Relaxed point defects in BaYCuTe3 (Cmcm)

Each is one defect in a periodic cell, named by the atoms that it adds and removes. Nearby atoms may have rearranged, and its site needn't be the most stable one. Unless it was free, the lattice is the bulk crystal's, which may come from another functional.

Te in place of one Y atom (Ba8Cu8Te25Y7, charge -3), loosely relaxed in r2SCAN+rVV10:
48
Lattice="-6.6148 -7.3948 0 4.4099 0 11.3552 -11.0246 7.3948 0" pbc="T T T"
Y -4.062 -0.097 0.027
Y -8.721 0.022 0
Y -13.256 0.021 0.054
Te -2.753 -2.977 0.171
Te -10.961 -1.974 0.698
Te -6.555 -1.978 0.731
Te -8.621 5.337 0.72
Te -1.192 -0.821 0.84
Ba -11.085 3.847 2.55
Ba -8.773 -3.721 2.755
Cu -15.35 -0.449 2.824
Te -8.833 1.091 2.842
Ba -6.568 3.714 2.832
Cu -11.002 -0.48 2.856
Cu -6.677 -0.449 2.871
Te -13.173 1.049 2.899
Te -4.418 1.029 2.851
Te -6.454 -6.174 2.963
Ba -4.372 -3.643 3.009
Cu -2.127 -0.251 3.128
Te -8.855 5.362 4.949
Te -10.972 -2.039 4.991
Te -6.616 -1.977 5.021
Te -2.116 -2.001 5.029
Y -8.821 0.03 5.668
Y -4.331 0.027 5.685
Y 0.056 0.096 5.689
Y -13.242 -0.077 5.769
Te -11.053 2.026 6.256
Te -6.532 2.037 6.329
Te -4.335 -5.315 6.393
Te -2.218 2.108 6.368
Ba -8.818 3.673 8.275
Cu -11.055 0.455 8.356
Ba -6.631 -3.633 8.477
Te -8.777 -0.951 8.511
Te -4.341 -1.028 8.506
Te 0.004 -0.987 8.495
Cu -6.52 0.496 8.463
Cu -2.192 0.541 8.472
Ba -2.152 -3.774 8.64
Cu 2.21 0.56 8.565
Ba -4.395 3.828 8.643
Te -6.643 6.404 8.592
Te -4.536 -5.126 10.579
Te -11.116 1.822 10.601
Te -6.536 1.988 10.627
Te -2.103 1.993 10.665

Te in place of one Y atom (Ba8Cu8Te25Y7, charge -2, atomic moments summing to 0.7 μB), loosely relaxed in r2SCAN+rVV10:
48
Lattice="-6.6148 -7.3948 0 4.4099 0 11.3552 -11.0246 7.3948 0" pbc="T T T"
Y -4.108 -0.083 0.003
Y -8.72 0.029 0.003
Y -13.193 -0.004 0.074
Te -2.82 -2.984 0.255
Te -10.943 -1.983 0.705
Te -6.577 -1.988 0.729
Te -8.599 5.344 0.707
Te -1.14 -0.787 0.802
Ba -11.066 3.827 2.556
Ba -8.784 -3.728 2.763
Cu -15.316 -0.484 2.817
Te -4.417 1 2.841
Te -8.83 1.088 2.843
Ba -6.564 3.702 2.823
Te -6.48 -6.298 2.884
Cu -11.005 -0.481 2.859
Cu -6.686 -0.467 2.871
Te -13.174 1.055 2.901
Ba -4.435 -3.686 3.057
Cu -2.144 -0.291 3.111
Te -10.972 -2.033 5.001
Te -6.643 -1.976 5.032
Te -2.132 -2.024 5.017
Te -8.832 5.359 4.961
Y -4.353 0.016 5.697
Y -8.826 0.051 5.674
Y 0.044 0.053 5.703
Y -13.227 -0.063 5.757
Te -6.526 2.047 6.328
Te -11.037 2.064 6.271
Te -2.213 2.084 6.348
Te -4.375 -5.334 6.357
Ba -8.773 3.726 8.285
Cu -11.018 0.53 8.389
Ba -6.647 -3.621 8.46
Te -4.343 -1.023 8.513
Te 0.007 -1.008 8.49
Te -8.782 -0.928 8.521
Cu -6.521 0.505 8.461
Cu -2.186 0.539 8.473
Cu 2.188 0.562 8.549
Ba -2.179 -3.769 8.609
Ba -4.385 3.829 8.621
Te -6.604 6.494 8.625
Te -4.551 -5.126 10.553
Te -11.058 1.905 10.65
Te -6.538 2.006 10.623
Te -2.106 1.991 10.663

Te in place of one Cu atom (Ba8Cu7Te25Y8, charge +3), loosely relaxed in r2SCAN+rVV10:
48
Lattice="-6.6148 -7.3948 0 4.4099 0 11.3552 -11.0246 7.3948 0" pbc="T T T"
Y -17.568 0.002 0.001
Y -13.297 0.019 0
Te -11.1 -2.099 0.646
Te -2.162 -2.061 0.609
Te -6.562 -1.949 0.749
Te -8.812 5.341 0.68
Te -6.57 -6.341 2.838
Ba -4.306 -3.762 2.816
Ba -8.829 -3.584 2.821
Cu -1.89 -0.672 2.81
Cu -15.435 -0.492 2.83
Te -9.365 0.882 2.827
Te -13.248 1.006 2.834
Ba -6.675 3.6 2.82
Ba -11.055 3.81 2.825
Cu -11.388 -0.777 2.869
Te -3.918 0.96 2.853
Te -6.634 -0.097 2.956
Te -11.117 -2.155 5.048
Te -6.567 -2.106 5.019
Te -2.169 -2.049 5.035
Te -8.823 5.345 4.982
Y -13.29 -0.004 5.679
Y 0.049 0.007 5.66
Y -9.004 -0.056 5.774
Y -4.201 0.068 5.789
Te -6.632 1.894 6.201
Te -11.038 2.019 6.305
Te -4.461 -5.303 6.357
Te -2.116 2.106 6.446
Ba -2.163 -3.717 8.375
Cu -6.58 0.466 8.412
Ba -8.809 3.737 8.394
Te -4.386 -1.071 8.513
Te -8.812 -1.049 8.533
Te 0.009 -0.979 8.521
Cu -10.987 0.519 8.478
Cu 2.206 0.565 8.535
Ba -4.441 3.727 8.523
Te -6.618 6.435 8.515
Cu -2.217 0.518 8.595
Ba -6.624 -3.735 8.721
Te -6.683 2.031 10.552
Te -11.023 2.093 10.62
Te -4.277 -5.275 10.7
Te -2.237 1.941 10.81
Y -4.598 0.037 11.249
Y 0.211 0.076 11.268

Te in place of one Cu atom (Ba8Cu7Te25Y8, charge +1), loosely relaxed in r2SCAN+rVV10:
48
Lattice="-6.6148 -7.3948 0 4.4099 0 11.3552 -11.0246 7.3948 0" pbc="T T T"
Te -6.616 -2.208 0.345
Te -2.162 -2.095 0.62
Te -11.086 -2.135 0.658
Te -8.805 5.312 0.728
Ba -4.399 -3.686 2.703
Te -9.284 0.954 2.745
Te -3.978 1.057 2.722
Te -6.587 -6.342 2.786
Ba -8.73 -3.511 2.765
Cu -11.355 -0.691 2.832
Cu -1.954 -0.631 2.794
Te -13.278 1.04 2.806
Cu -15.448 -0.479 2.855
Ba -6.626 3.592 2.911
Ba -11.086 3.813 2.924
Te -6.633 -0.085 3.337
Te -11.006 -2.025 5.026
Te -2.266 -1.975 5.006
Te -8.813 5.389 5.001
Te -6.527 -2.271 5.151
Y -13.23 0.035 5.647
Y -0.004 0.045 5.615
Y -8.821 0.128 5.736
Y -4.377 0.193 5.696
Te -4.441 -5.313 6.347
Te -11.008 2.07 6.356
Te -2.171 2.118 6.408
Te -6.608 2.145 6.466
Te -4.413 -1.028 8.406
Te -0.008 -1.018 8.411
Ba -2.203 -3.727 8.5
Te -8.787 -1.033 8.481
Cu -10.979 0.489 8.479
Cu -6.593 0.491 8.544
Cu -2.217 0.507 8.525
Cu 2.19 0.5 8.479
Te -6.601 6.406 8.473
Ba -8.82 3.747 8.589
Ba -4.4 3.74 8.647
Ba -6.605 -3.745 8.691
Te -10.996 1.973 10.648
Te -4.402 -5.451 10.668
Te -6.607 1.972 10.701
Te -2.223 1.93 10.751
Y -4.423 -0.121 11.231
Y 0.007 -0.115 11.238
Y -8.826 -0.047 11.335
Y -6.576 7.349 11.321

Te in place of one Cu atom (Ba8Cu7Te25Y8, charge +2, atomic moments summing to 0.6 μB), loosely relaxed in r2SCAN+rVV10:
48
Lattice="-6.6148 -7.3948 0 4.4099 0 11.3552 -11.0246 7.3948 0" pbc="T T T"
Y -17.594 0.017 0.001
Y -13.273 0.024 0.026
Te -11.054 -2.076 0.646
Te -2.205 -2.029 0.629
Te -6.554 -1.938 0.719
Te -8.819 5.359 0.673
Te -6.566 -6.347 2.845
Cu -1.902 -0.661 2.842
Cu -15.438 -0.494 2.831
Te -6.678 0.066 2.752
Ba -6.659 3.616 2.784
Ba -11.067 3.826 2.795
Ba -4.348 -3.716 2.887
Ba -8.786 -3.553 2.886
Cu -11.429 -0.775 2.868
Te -9.416 0.897 2.862
Te -13.272 1.028 2.856
Te -3.907 1.001 2.87
Te -11.101 -2.161 5.043
Te -2.157 -2.076 5.046
Te -8.816 5.326 4.969
Te -6.576 -2.205 5.191
Y -13.254 -0.041 5.688
Y -4.324 -0.038 5.747
Y 0.042 -0.013 5.67
Y -8.89 -0.113 5.76
Te -6.63 1.918 6.232
Te -11.004 1.978 6.308
Te -4.415 -5.374 6.358
Te -2.172 2.01 6.412
Ba -2.148 -3.732 8.356
Cu -6.59 0.462 8.441
Ba -8.807 3.716 8.4
Te -4.377 -1.062 8.549
Te 0.023 -0.992 8.542
Cu -11.01 0.512 8.494
Cu 2.23 0.535 8.546
Ba -4.445 3.712 8.469
Te -6.61 6.396 8.53
Ba -6.607 -3.716 8.599
Te -8.826 -1.034 8.566
Cu -2.2 0.493 8.569
Te -6.673 2.049 10.57
Te -11.026 2.094 10.634
Te -4.288 -5.255 10.668
Te -2.231 2.014 10.714
Y -4.545 0.082 11.272
Y 0.176 0.14 11.281

Ba in place of one Te atom (Ba9Cu8Te23Y8, charge +2), loosely relaxed in r2SCAN+rVV10:
48
Lattice="-6.6148 -7.3948 0 4.4099 0 11.3552 -11.0246 7.3948 0" pbc="T T T"
Y -11.031 7.359 0.038
Y -13.206 -0.018 0.06
Y -8.927 0.278 0.136
Y -4.27 0.367 0.147
Te -10.891 -1.999 0.738
Te -2.38 -1.983 0.686
Te -8.833 5.371 0.698
Cu -6.589 -0.755 2.277
Cu -2.238 -0.404 2.766
Ba -11.038 3.639 2.803
Te -6.637 -6.355 2.857
Cu -15.485 -0.513 2.861
Cu -10.999 -0.499 2.902
Te -13.243 0.968 2.877
Ba -6.611 3.713 2.851
Ba -4.356 -3.757 3.029
Te -8.768 0.997 2.952
Te -4.465 1.01 2.997
Ba -8.882 -3.722 3.065
Te -6.558 -2.011 4.942
Te -2.21 -1.993 4.925
Te -8.883 5.319 5.008
Te -11.043 -2.065 5.064
Y -13.255 -0.103 5.673
Y -8.756 -0.083 5.733
Y -0.058 -0.052 5.717
Y -4.414 -0.014 5.828
Te -10.943 1.923 6.247
Te -4.513 -5.465 6.297
Te -2.211 2.013 6.423
Te -6.592 1.991 6.453
Ba -2.195 -3.791 7.817
Ba -8.846 3.723 8.45
Ba -6.633 -3.625 8.45
Cu -11.055 0.512 8.458
Cu 2.199 0.496 8.51
Ba -4.417 3.754 8.537
Te -6.641 6.398 8.547
Te -8.815 -0.99 8.592
Cu -6.569 0.494 8.612
Cu -2.199 0.525 8.588
Te -4.317 -1.06 8.733
Te -0.038 -0.993 8.69
Te -4.283 -5.227 10.585
Te -11.04 2.031 10.638
Te -6.693 2.123 10.697
Te -2.188 2.116 10.711
Ba -2.082 -2.671 11.08

Ba in place of one Te atom (Ba9Cu8Te23Y8, charge +4), loosely relaxed in r2SCAN+rVV10:
48
Lattice="-6.6148 -7.3948 0 4.4099 0 11.3552 -11.0246 7.3948 0" pbc="T T T"
Ba -6.317 -2.129 0.032
Y -17.575 0.004 0.003
Y -13.337 0.003 0.005
Te -8.865 5.333 0.635
Te -10.953 -2.064 0.679
Te -2.439 -1.943 0.667
Te -6.619 -6.375 2.841
Cu -15.467 -0.541 2.797
Cu -2.183 -0.458 2.789
Te -13.188 0.87 2.84
Te -8.842 0.868 2.823
Ba -11.046 3.632 2.776
Ba -6.667 3.668 2.768
Cu -11.017 -0.661 2.908
Te -4.458 0.916 2.852
Ba -4.217 -3.966 3.131
Ba -8.96 -3.843 3.137
Cu -6.643 0.257 3.982
Te -6.56 -2.127 4.945
Te -2.145 -2.022 4.926
Te -8.891 5.305 4.949
Te -11.152 -2.183 5.056
Y -8.933 -0.212 5.73
Y -13.292 -0.113 5.672
Y -0.01 -0.035 5.687
Y -4.313 -0.087 5.813
Te -10.996 1.895 6.187
Te -4.47 -5.429 6.348
Te -6.634 1.855 6.281
Te -2.199 2.011 6.394
Ba -2.115 -3.705 7.9
Ba -8.878 3.758 8.236
Ba -6.641 -3.654 8.498
Cu -6.64 0.468 8.497
Cu -2.188 0.478 8.487
Cu -11.043 0.558 8.463
Ba -4.436 3.683 8.484
Te -6.613 6.402 8.547
Te -8.865 -1.037 8.576
Cu 2.355 0.628 8.593
Te -4.332 -1.069 8.711
Te 0.068 -0.881 8.705
Te -6.89 2.204 10.531
Te -4 -4.93 10.598
Te -11.069 2.165 10.604
Te -2.21 1.767 10.812
Y -4.886 0.336 11.318
Y 0.552 0.623 11.338

Ba in place of one Te atom (Ba9Cu8Te23Y8, charge +3, atomic moments summing to 0.4 μB), loosely relaxed in r2SCAN+rVV10:
48
Lattice="-6.6148 -7.3948 0 4.4099 0 11.3552 -11.0246 7.3948 0" pbc="T T T"
Y -17.586 -0.031 0.01
Y -13.295 -0.017 0.025
Y -9.188 0.272 0.042
Y -3.961 0.536 0.025
Te -10.976 -2.064 0.708
Te -2.413 -1.973 0.669
Te -8.847 5.327 0.679
Te -6.634 -6.372 2.835
Cu -15.478 -0.534 2.831
Cu -2.227 -0.419 2.758
Te -13.236 0.934 2.848
Ba -11.054 3.626 2.815
Cu -6.679 -0.652 2.925
Cu -11.032 -0.575 2.882
Te -8.794 0.9 2.882
Te -4.527 0.902 2.901
Ba -6.642 3.663 2.867
Ba -8.915 -3.768 3.087
Ba -4.322 -3.831 3.099
Te -2.193 -1.979 4.917
Te -8.889 5.322 4.987
Te -11.064 -2.097 5.054
Te -6.567 -2.117 5.067
Y -13.254 -0.1 5.659
Y -8.78 -0.111 5.712
Y -0.038 -0.025 5.688
Y -4.414 -0.028 5.797
Te -10.957 1.919 6.218
Te -4.476 -5.439 6.323
Te -6.605 1.971 6.403
Te -2.223 2.015 6.395
Ba -2.14 -3.712 7.864
Ba -8.858 3.75 8.355
Ba -6.654 -3.666 8.502
Cu -11.039 0.544 8.462
Cu -2.207 0.483 8.495
Ba -4.417 3.708 8.54
Te -6.608 6.401 8.536
Te -8.839 -1.008 8.571
Cu -6.605 0.494 8.57
Cu 2.308 0.582 8.557
Te -4.344 -1.073 8.71
Te 0.047 -0.901 8.674
Te -4.081 -5.041 10.577
Te -11.062 2.103 10.62
Te -6.809 2.166 10.641
Te -2.209 1.85 10.78
Ba -1.93 -2.362 11.19

Ba in place of one Y atom (Ba9Cu8Te24Y7, charge -1), loosely relaxed in r2SCAN+rVV10:
48
Lattice="-6.6148 -7.3948 0 4.4099 0 11.3552 -11.0246 7.3948 0" pbc="T T T"
Y -4.422 -0.003 0.04
Te -11.016 -2.029 0.686
Te -6.641 -2.042 0.7
Te -2.386 -2.137 0.799
Te -8.629 5.26 0.763
Ba -8.831 -3.727 2.811
Cu -11.028 -0.489 2.822
Cu -6.631 -0.494 2.833
Te -8.823 1.041 2.821
Te -13.217 1.05 2.771
Ba -11.03 3.736 2.809
Ba -4.455 -3.753 2.929
Cu -15.412 -0.493 2.855
Cu -2.226 -0.546 2.902
Te -4.409 0.997 2.876
Ba -6.561 3.655 2.914
Te -6.643 -6.381 3.023
Te -10.995 -2.011 4.973
Te -6.649 -2.021 4.996
Te -8.82 5.364 4.995
Te -2.213 -2.072 5.062
Y -13.223 0.038 5.575
Y -8.827 0.035 5.649
Y -4.402 -0.034 5.698
Y -0.006 -0.036 5.772
Te -6.585 2.023 6.35
Te -11.013 2.077 6.285
Te -4.408 -5.365 6.354
Te -2.232 2.016 6.376
Te -6.587 6.381 8.321
Ba -6.657 -3.655 8.439
Cu -11.009 0.546 8.443
Ba -8.765 3.759 8.421
Ba -2.208 -3.734 8.541
Te -8.822 -0.996 8.474
Te -4.407 -1.039 8.529
Cu -6.602 0.496 8.514
Cu -2.203 0.49 8.523
Cu 2.187 0.492 8.493
Ba -4.407 3.725 8.537
Te -0.014 -1.051 8.577
Te -10.845 2.135 10.548
Te -4.602 -5.258 10.582
Te -6.587 2.044 10.647
Te -2.214 2.025 10.664
Y -8.802 0.003 11.309
Ba 4.405 0 11.349
Y -4.412 -0.001 11.352

Ba in place of one Cu atom (Ba9Cu7Te24Y8, charge +1), relaxed in r2SCAN+rVV10:
48
Lattice="-6.6148 -7.3948 0 4.4099 0 11.3552 -11.0246 7.3948 0" pbc="T T T"
Y -13.274 -0.009 0.028
Te -6.586 -2.159 0.364
Te -2.213 -2.061 0.637
Te -11.065 -2.094 0.677
Te -8.825 5.329 0.679
Te -6.579 -6.397 2.814
Ba -4.382 -3.787 2.833
Cu -2.06 -0.607 2.83
Cu -15.434 -0.5 2.83
Te -9.345 1.14 2.844
Te -3.869 1.272 2.826
Ba -6.646 3.722 2.84
Ba -11.119 3.867 2.832
Ba -8.67 -3.484 2.853
Cu -11.257 -0.655 2.857
Ba -6.557 -0.193 2.854
Te -13.273 1.005 2.854
Te -11.068 -2.112 5.026
Te -2.208 -2.047 5.027
Te -8.83 5.337 4.989
Te -6.56 -2.179 5.336
Y 0.04 0.014 5.649
Y -13.265 -0.026 5.689
Y -8.977 -0.043 5.795
Y -4.235 0.047 5.762
Te -6.628 1.931 6.224
Te -4.401 -5.364 6.369
Te -11.066 2.02 6.359
Te -2.134 2.057 6.441
Ba -8.825 3.7 8.424
Ba -2.188 -3.688 8.472
Te -4.404 -1.019 8.518
Te 0.018 -1.017 8.472
Cu -11.017 0.479 8.5
Cu -6.616 0.485 8.451
Cu 2.219 0.483 8.506
Ba -4.419 3.671 8.516
Te -6.605 6.342 8.512
Ba -6.595 -3.715 8.622
Te -8.829 -1.057 8.564
Cu -2.196 0.5 8.571
Te -4.326 -5.359 10.633
Te -11.005 2.024 10.637
Te -6.686 2.036 10.586
Te -2.23 1.941 10.797
Y 0.159 0.022 11.24
Y -13.187 -0.018 11.331
Y -4.587 0.009 11.278

Y in place of one Te atom (Ba8Cu8Te23Y9, charge +1, atomic moments summing to 1.1 μB), relaxed in r2SCAN+rVV10:
48
Lattice="-6.6148 -7.3948 0 4.4099 0 11.3552 -11.0246 7.3948 0" pbc="T T T"
Y -6.629 -7.34 0.104
Y -13.229 0.07 0.1
Y -8.877 0.122 0.105
Y -4.264 0.369 0.121
Te -11.08 -1.971 0.74
Te -2.297 -1.944 0.671
Te -8.854 5.433 0.716
Cu -6.524 -0.71 1.748
Cu -2.216 -0.419 2.785
Ba -10.999 3.605 2.783
Ba -6.625 3.67 2.834
Ba -8.843 -3.656 2.861
Ba -4.44 -3.656 2.903
Cu -15.472 -0.5 2.899
Cu -11.048 -0.477 2.902
Te -8.712 0.873 2.933
Te -13.276 1.041 2.928
Te -6.635 -6.369 2.956
Te -4.486 0.925 2.997
Te -2.212 -2.075 4.908
Te -11.044 -2.103 5.034
Te -8.862 5.29 5.024
Te -6.572 -2.155 5.125
Y -13.238 -0.122 5.688
Y -8.733 -0.156 5.755
Y -0.093 -0.117 5.763
Y -4.414 -0.109 5.854
Te -10.895 1.907 6.236
Te -4.55 -5.54 6.357
Te -2.245 1.955 6.433
Te -6.571 1.927 6.48
Ba -2.197 -3.877 7.813
Ba -6.662 -3.64 8.484
Cu -11.05 0.58 8.503
Ba -8.819 3.727 8.474
Ba -4.419 3.755 8.543
Te -8.848 -0.958 8.647
Cu -6.548 0.447 8.649
Cu -2.214 0.531 8.635
Te -6.628 6.464 8.6
Cu 2.199 0.562 8.654
Te -4.232 -1.187 8.758
Te -0.078 -1.04 8.757
Te -4.235 -5.049 10.687
Te -6.651 2.105 10.7
Te -11.137 2.212 10.667
Te -2.22 2.152 10.712
Y -2.042 -2.543 10.898

Y in place of one Te atom (Ba8Cu8Te23Y9, charge +3), loosely relaxed in r2SCAN+rVV10:
48
Lattice="-6.6148 -7.3948 0 4.4099 0 11.3552 -11.0246 7.3948 0" pbc="T T T"
Y -6.552 -7.32 0.099
Y -13.301 0.078 0.119
Y -9.13 0.197 0.122
Y -4.022 0.42 0.126
Te -11.083 -2.02 0.744
Te -2.224 -1.938 0.689
Te -8.837 5.412 0.737
Cu -6.548 -0.48 1.539
Cu -2.197 -0.38 2.772
Ba -10.979 3.581 2.831
Te -6.619 -6.321 2.935
Ba -4.433 -3.627 2.893
Cu -15.48 -0.496 2.907
Cu -11.057 -0.534 2.915
Te -8.7 0.8 2.934
Te -13.274 1.02 2.94
Ba -6.65 3.645 2.901
Ba -8.87 -3.678 3.014
Te -4.526 0.883 2.976
Te -2.198 -2.023 4.896
Te -8.875 5.311 5.044
Te -11.063 -2.115 5.085
Te -6.563 -2.176 5.172
Y -13.248 -0.13 5.711
Y -0.075 -0.079 5.719
Y -8.724 -0.181 5.791
Y -4.431 -0.114 5.848
Te -10.88 1.876 6.227
Te -4.536 -5.515 6.366
Te -6.574 1.923 6.471
Te -2.265 1.944 6.45
Ba -2.144 -3.856 7.74
Ba -8.814 3.759 8.396
Ba -6.696 -3.685 8.527
Cu -11.049 0.619 8.534
Cu -4.204 -6.707 8.649
Cu -2.215 0.464 8.592
Ba -4.416 3.704 8.597
Te -6.586 6.458 8.62
Te -8.884 -0.971 8.679
Cu -6.727 0.533 8.656
Te -4.268 -1.182 8.796
Te -0.023 -0.998 8.762
Te -4.124 -4.951 10.689
Te -6.759 2.171 10.711
Te -11.145 2.326 10.652
Y -2.024 -2.325 10.773
Te -2.203 1.903 10.825

Y in place of one Te atom (Ba8Cu8Te23Y9, charge +5), relaxed in r2SCAN+rVV10:
48
Lattice="-6.6148 -7.3948 0 4.4099 0 11.3552 -11.0246 7.3948 0" pbc="T T T"
Y -17.523 0.054 0.009
Y -13.408 0.052 0.023
Y -9.442 0.159 0.075
Y -3.68 0.646 0.147
Te -8.88 5.323 0.65
Te -11.171 -2.144 0.675
Te -2.373 -1.933 0.658
Te -6.634 -6.359 2.844
Cu -15.487 -0.545 2.808
Cu -2.184 -0.465 2.807
Ba -11.046 3.598 2.802
Cu -11.091 -0.689 2.895
Te -8.858 0.772 2.868
Te -13.235 0.906 2.86
Ba -6.712 3.622 2.856
Ba -4.308 -3.859 2.96
Ba -8.878 -3.673 3.032
Te -4.381 1.023 2.977
Cu -6.602 0.175 3.949
Te -2.162 -2.052 4.906
Te -8.909 5.302 4.966
Te -11.147 -2.211 5.057
Te -6.518 -2.153 5.056
Y -0.031 -0.043 5.62
Y -13.29 -0.136 5.66
Y -8.891 -0.276 5.773
Y -4.296 -0.112 5.819
Te -10.939 1.832 6.169
Te -4.505 -5.453 6.32
Te -6.616 1.819 6.306
Te -2.203 2.006 6.448
Ba -2.103 -3.836 7.78
Ba -8.854 3.718 8.228
Cu -2.127 0.408 8.434
Ba -6.63 -3.695 8.526
Cu -6.839 0.545 8.54
Cu -11.045 0.583 8.506
Ba -4.474 3.679 8.492
Cu -4.166 -6.624 8.635
Te -8.895 -1.065 8.626
Te -6.624 6.441 8.562
Te 0.165 -0.864 8.702
Te -4.254 -1.163 8.762
Te -3.927 -4.779 10.647
Y -1.901 -1.723 10.605
Te -6.864 2.196 10.585
Te -11.09 2.286 10.594
Te -2.187 1.331 10.952

Y in place of one Te atom (Ba8Cu8Te23Y9, charge -1, atomic moments summing to 1.2 μB), relaxed in r2SCAN+rVV10:
48
Lattice="-6.6148 -7.3948 0 4.4099 0 11.3552 -11.0246 7.3948 0" pbc="T T T"
Y -13.198 -0.109 0.039
Y -8.839 -0.114 0.029
Te -2.351 -2.255 0.715
Te -8.693 5.171 0.691
Te -6.642 -2.199 0.849
Te -11.014 -2.145 0.776
Y -6.591 -5.336 1.612
Cu -15.937 -0.145 2.561
Cu -1.667 -0.113 2.559
Te -4.47 0.924 2.777
Te -13.202 1.05 2.791
Te -8.858 0.974 2.849
Cu -11.08 -0.52 2.886
Ba -11.017 3.72 2.903
Cu -6.667 -0.525 2.96
Ba -6.626 3.619 2.967
Ba -8.978 -3.737 3.244
Ba -4.275 -3.623 3.281
Y 0.033 0.383 4.869
Te -8.864 5.526 4.869
Te -2.099 -1.826 4.976
Te -11.084 -1.974 5.089
Te -6.646 -1.989 5.142
Y -13.284 0.067 5.613
Y -8.835 0.047 5.72
Y -4.408 0.064 5.656
Te -4.405 -5.33 6.444
Te -2.2 2.038 6.421
Te -11.034 2.055 6.417
Te -6.633 2.075 6.419
Te 0.006 -0.933 8.319
Te -6.619 6.284 8.387
Ba -2.183 -3.639 8.525
Te -8.813 -1.06 8.528
Te -4.434 -1.054 8.509
Cu -11.06 0.405 8.517
Cu -6.625 0.473 8.531
Ba -6.63 -3.775 8.619
Cu -2.237 0.443 8.584
Cu 2.265 0.409 8.591
Ba -8.88 3.734 8.581
Ba -4.398 3.654 8.599
Te -11.099 1.856 10.705
Te -6.613 1.95 10.698
Te -2.208 1.906 10.746
Te -4.334 -5.517 10.76
Y -0.011 -0.182 11.259
Y -6.626 6.862 11.325

Y in place of one Te atom (Ba8Cu8Te23Y9, charge +2, atomic moments summing to 0.5 μB), relaxed in r2SCAN+rVV10:
48
Lattice="-6.6148 -7.3948 0 4.4099 0 11.3552 -11.0246 7.3948 0" pbc="T T T"
Y -6.615 -7.353 0.114
Y -13.215 0.067 0.119
Y -8.906 0.266 0.085
Y -4.25 0.384 0.103
Te -10.964 -1.947 0.747
Te -2.313 -1.938 0.671
Te -8.827 5.437 0.724
Cu -6.552 -0.657 1.698
Cu -2.223 -0.405 2.766
Ba -11.003 3.614 2.802
Ba -4.435 -3.672 2.931
Cu -15.476 -0.505 2.907
Cu -11.041 -0.474 2.915
Te -8.694 0.879 2.935
Te -13.269 1.031 2.938
Ba -6.607 3.694 2.852
Te -6.633 -6.374 2.955
Ba -8.858 -3.721 2.988
Te -4.518 0.901 2.984
Te -2.211 -2.042 4.897
Te -8.867 5.296 5.036
Te -11.042 -2.087 5.057
Te -6.562 -2.146 5.138
Y -13.246 -0.117 5.707
Y -8.723 -0.146 5.77
Y -0.082 -0.103 5.767
Y -4.412 -0.097 5.861
Te -10.897 1.905 6.236
Te -4.545 -5.52 6.361
Te -2.239 1.963 6.439
Te -6.565 1.943 6.471
Ba -2.187 -3.82 7.763
Ba -8.818 3.747 8.443
Ba -6.653 -3.61 8.468
Cu -11.06 0.594 8.508
Ba -4.417 3.776 8.527
Cu -6.583 0.496 8.648
Cu -2.215 0.548 8.647
Cu 2.229 0.57 8.624
Te -6.623 6.464 8.616
Te -8.849 -0.935 8.663
Te -4.241 -1.144 8.798
Te -0.095 -1.038 8.779
Te -4.203 -5.058 10.681
Te -11.136 2.236 10.667
Te -6.678 2.16 10.698
Te -2.192 2.186 10.715
Y -2.072 -2.623 10.95

Y in place of one Te atom (Ba8Cu8Te23Y9, charge +4, atomic moments summing to 0.5 μB), relaxed in r2SCAN+rVV10:
48
Lattice="-6.6148 -7.3948 0 4.4099 0 11.3552 -11.0246 7.3948 0" pbc="T T T"
Y -17.53 0.051 0.028
Y -13.374 0.054 0.028
Y -9.337 0.095 0.117
Y -3.743 0.606 0.091
Te -11.203 -2.134 0.675
Te -2.34 -1.93 0.665
Te -8.873 5.336 0.661
Cu -15.485 -0.537 2.825
Cu -2.18 -0.456 2.811
Ba -11.037 3.605 2.786
Ba -6.714 3.622 2.848
Te -6.63 -6.353 2.868
Ba -8.856 -3.62 2.922
Cu -11.082 -0.684 2.897
Te -8.88 0.839 2.909
Te -13.232 0.914 2.873
Te -4.378 1.033 2.939
Ba -4.316 -3.85 2.95
Cu -6.606 0.19 3.926
Te -2.155 -2.052 4.91
Te -6.523 -2.144 5.029
Te -8.901 5.3 4.98
Te -11.122 -2.219 5.051
Y -13.269 -0.144 5.671
Y -0.02 -0.04 5.659
Y -8.881 -0.27 5.777
Y -4.295 -0.094 5.786
Te -10.932 1.844 6.195
Te -4.478 -5.447 6.32
Te -6.614 1.824 6.318
Te -2.2 2.017 6.408
Ba -2.089 -3.817 7.816
Ba -8.83 3.717 8.29
Cu -2.155 0.421 8.409
Ba -6.631 -3.712 8.521
Cu -6.802 0.502 8.547
Cu -11.037 0.57 8.512
Ba -4.463 3.642 8.53
Cu -4.214 -6.658 8.638
Te -8.892 -1.08 8.626
Te -6.617 6.43 8.572
Te -4.309 -1.145 8.69
Te 0.122 -0.881 8.725
Te -3.955 -4.814 10.642
Y -2.079 -1.746 10.641
Te -6.811 2.143 10.6
Te -11.084 2.25 10.607
Te -2.191 1.446 10.877
